Relaxed crystal structures

Li7Pb2 (P-3m1), relaxed in PBE:
{"group": "P-3m1", "cell": {"a": 4.746, "c": 8.615}, "sites": [["Li", "1a", 0, 0, 0], ["Li", "2c", 0, 0, 0.323], ["Li", "2d", "1/3", "2/3", 0.1033], ["Li", "2d", "1/3", "2/3", 0.4243], ["Pb", "2d", "1/3", "2/3", 0.7636]]}

Sb2Te (P-3m1), relaxed in PBE:
{"group": "P-3m1", "cell": {"a": 4.362, "c": 17.913}, "sites": [["Te", "1a", 0, 0, 0], ["Sb", "2d", "1/3", "2/3", 0.1099], ["Te", "2d", "1/3", "2/3", 0.7951], ["Sb", "2c", 0, 0, 0.3478], ["Sb", "2d", "1/3", "2/3", 0.4336]]}

Ge2Sb2Te5 (P-3m1), relaxed in PBE:
{"group": "P-3m1", "cell": {"a": 4.263, "c": 18.09}, "sites": [["Te", "1a", 0, 0, 0], ["Sb", "2d", "1/3", "2/3", 0.1121], ["Te", "2d", "1/3", "2/3", 0.7914], ["Ge", "2c", 0, 0, 0.3313], ["Te", "2d", "1/3", "2/3", 0.4096]]}

GeSb4Te4 (P-3m1), relaxed in PBE:
{"group": "P-3m1", "cell": {"a": 4.331, "c": 17.626}, "sites": [["Ge", "1a", 0, 0, 0], ["Te", "2d", "1/3", "2/3", 0.0956], ["Sb", "2d", "1/3", "2/3", 0.7906], ["Te", "2c", 0, 0, 0.3063], ["Sb", "2d", "1/3", "2/3", 0.4559]]}

BaIn4Sb4 (P-3m1), relaxed in PBE:
{"group": "P-3m1", "cell": {"a": 4.693, "c": 17.354}, "sites": [["Ba", "1a", 0, 0, 0], ["Sb", "2d", "1/3", "2/3", 0.1297], ["In", "2d", "1/3", "2/3", 0.803], ["Sb", "2d", "1/3", "2/3", 0.64], ["In", "2c", 0, 0, 0.4175]]}

SrIn4As4 (P-3m1), relaxed in PBE:
{"group": "P-3m1", "cell": {"a": 4.345, "c": 16.288}, "sites": [["Sr", "1a", 0, 0, 0], ["As", "2d", "1/3", "2/3", 0.1211], ["In", "2d", "1/3", "2/3", 0.8082], ["As", "2d", "1/3", "2/3", 0.6474], ["In", "2c", 0, 0, 0.4123]]}

CaGa4As4 (P-3m1), relaxed in PBE:
{"group": "P-3m1", "cell": {"a": 4.054, "c": 15.034}, "sites": [["Ca", "1a", 0, 0, 0], ["As", "2d", "1/3", "2/3", 0.128], ["Ga", "2d", "1/3", "2/3", 0.8038], ["As", "2d", "1/3", "2/3", 0.6415], ["Ga", "2c", 0, 0, 0.4169]]}

CaGa2Al2As4 (P-3m1), relaxed in PBE:
{"group": "P-3m1", "cell": {"a": 4.036, "c": 15.053}, "sites": [["Ca", "1a", 0, 0, 0], ["As", "2d", "1/3", "2/3", 0.1286], ["Al", "2d", "1/3", "2/3", 0.8034], ["As", "2d", "1/3", "2/3", 0.6426], ["Ga", "2c", 0, 0, 0.4174]]}

SrGa4As4 (P-3m1), relaxed in PBE:
{"group": "P-3m1", "cell": {"a": 4.093, "c": 15.279}, "sites": [["Sr", "1a", 0, 0, 0], ["As", "2d", "1/3", "2/3", 0.1367], ["Ga", "2d", "1/3", "2/3", 0.7981], ["As", "2d", "1/3", "2/3", 0.6382], ["Ga", "2c", 0, 0, 0.4181]]}

Bi2Te (P-3m1), relaxed in PBE:
{"group": "P-3m1", "cell": {"a": 4.524, "c": 18.393}, "sites": [["Te", "1a", 0, 0, 0], ["Bi", "2d", "1/3", "2/3", 0.1087], ["Te", "2d", "1/3", "2/3", 0.799], ["Bi", "2c", 0, 0, 0.3403], ["Bi", "2d", "1/3", "2/3", 0.4302]]}
